Relaxed crystal structures

Mn2NiAl2 (I4/mmm), relaxed in r2SCAN:
{"group": "I4/mmm", "cell": {"a": 2.759, "c": 16.684}, "sites": [["Ni", "2a", 0, 0, 0], ["Al", "4e", 0, 0, 0.4086], ["Mn", "4e", 0, 0, 0.197]]}

Mn2RuAl2 (I4/mmm), relaxed in r2SCAN:
{"group": "I4/mmm", "cell": {"a": 3.053, "c": 15.039}, "sites": [["Ru", "2a", 0, 0, 0], ["Al", "4e", 0, 0, 0.408], ["Mn", "4e", 0, 0, 0.1986]]}

LaMnAl (P4/nmm), relaxed in r2SCAN:
{"group": "P4/nmm", "origin": 1, "cell": {"a": 4.465, "c": 7.465}, "sites": [["Mn", "2a", 0, 0, 0], ["Al", "2c", 0, 0.5, 0.2049], ["La", "2c", 0, 0.5, 0.6838]]}

YMnAl (P4/nmm), relaxed in r2SCAN:
{"group": "P4/nmm", "origin": 1, "cell": {"a": 4.226, "c": 7.305}, "sites": [["Mn", "2a", 0, 0, 0], ["Al", "2c", 0, 0.5, 0.2214], ["Y", "2c", 0, 0.5, 0.6715]]}

ThMnAl (P4/nmm), relaxed in r2SCAN:
{"group": "P4/nmm", "origin": 1, "cell": {"a": 4.291, "c": 7.347}, "sites": [["Mn", "2a", 0, 0, 0], ["Al", "2c", 0, 0.5, 0.2106], ["Th", "2c", 0, 0.5, 0.6715]]}

LaMn2Al2 (I4/mmm), relaxed in r2SCAN:
{"group": "I4/mmm", "cell": {"a": 4.324, "c": 11.297}, "sites": [["La", "2a", 0, 0, 0], ["Mn", "4d", 0, 0.5, 0.25], ["Al", "4e", 0, 0, 0.3834]]}

AcMn2Al2 (I4/mmm), relaxed in r2SCAN:
{"group": "I4/mmm", "cell": {"a": 4.455, "c": 11.301}, "sites": [["Ac", "2a", 0, 0, 0], ["Mn", "4d", 0, 0.5, 0.25], ["Al", "4e", 0, 0, 0.3796]]}

La3Mn4Al4 (I4/mmm), relaxed in r2SCAN:
{"group": "I4/mmm", "cell": {"a": 4.388, "c": 26.384}, "sites": [["La", "2a", 0, 0, 0], ["La", "4e", 0, 0, 0.3027], ["Mn", "8g", 0, 0.5, 0.1053], ["Al", "4e", 0, 0, 0.4505], ["Al", "4e", 0, 0, 0.1641]]}

MnIr3Al2 (P-3m1), relaxed in r2SCAN:
{"group": "P-3m1", "cell": {"a": 4.254, "c": 10.419}, "sites": [["Ir", "1a", 0, 0, 0], ["Ir", "1b", 0, 0, 0.5], ["Ir", "2d", "1/3", "2/3", 0.8265], ["Ir", "2d", "1/3", "2/3", 0.3385], ["Mn", "2d", "1/3", "2/3", 0.0825], ["Al", "2c", 0, 0, 0.2483], ["Al", "2d", "1/3", "2/3", 0.5831]]}

MnPd3Al2 (P-3m1), relaxed in r2SCAN:
{"group": "P-3m1", "cell": {"a": 4.345, "c": 10.617}, "sites": [["Pd", "1a", 0, 0, 0], ["Pd", "1b", 0, 0, 0.5], ["Pd", "2d", "1/3", "2/3", 0.8208], ["Pd", "2d", "1/3", "2/3", 0.3379], ["Mn", "2d", "1/3", "2/3", 0.0801], ["Al", "2c", 0, 0, 0.2474], ["Al", "2d", "1/3", "2/3", 0.5815]]}

ThMnAl2 (Cmcm), relaxed in r2SCAN:
{"group": "Cmcm", "cell": {"a": 4.199, "b": 18.75, "c": 4.332}, "sites": [["Th", "4c", 0, 0.1046, 0.25], ["Mn", "4c", 0, 0.7483, 0.25], ["Al", "4c", 0, 0.4663, 0.25], ["Al", "4c", 0, 0.3298, 0.25]]}

Th2MnAl4 (Cmcm), relaxed in r2SCAN:
{"group": "Cmcm", "cell": {"a": 4.202, "b": 33.99, "c": 4.362}, "sites": [["Th", "4c", 0, 0.0563, 0.25], ["Th", "4c", 0, 0.83, 0.25], ["Mn", "4c", 0, 0.251, 0.25], ["Al", "4c", 0, 0.4812, 0.25], ["Al", "4c", 0, 0.4063, 0.25], ["Al", "4c", 0, 0.631, 0.25], ["Al", "4c", 0, 0.7061, 0.25]]}

Th2MnAl4 (Cmcm), relaxed in PBE:
{"group": "Cmcm", "cell": {"a": 4.16, "b": 33.819, "c": 4.365}, "sites": [["Th", "4c", 0, 0.0567, 0.25], ["Th", "4c", 0, 0.8269, 0.25], ["Mn", "4c", 0, 0.2512, 0.25], ["Al", "4c", 0, 0.4809, 0.25], ["Al", "4c", 0, 0.4053, 0.25], ["Al", "4c", 0, 0.6324, 0.25], ["Al", "4c", 0, 0.7086, 0.25]]}

Th2MnAl4 (Cmcm), relaxed in r2SCAN:
{"group": "Cmcm", "cell": {"a": 4.323, "b": 33.927, "c": 4.261}, "sites": [["Th", "4c", 0, 0.4442, 0.25], ["Th", "4c", 0, 0.8302, 0.25], ["Mn", "4c", 0, 0.2497, 0.25], ["Al", "4c", 0, 0.0193, 0.25], ["Al", "4c", 0, 0.0936, 0.25], ["Al", "4c", 0, 0.6311, 0.25], ["Al", "4c", 0, 0.7061, 0.25]]}
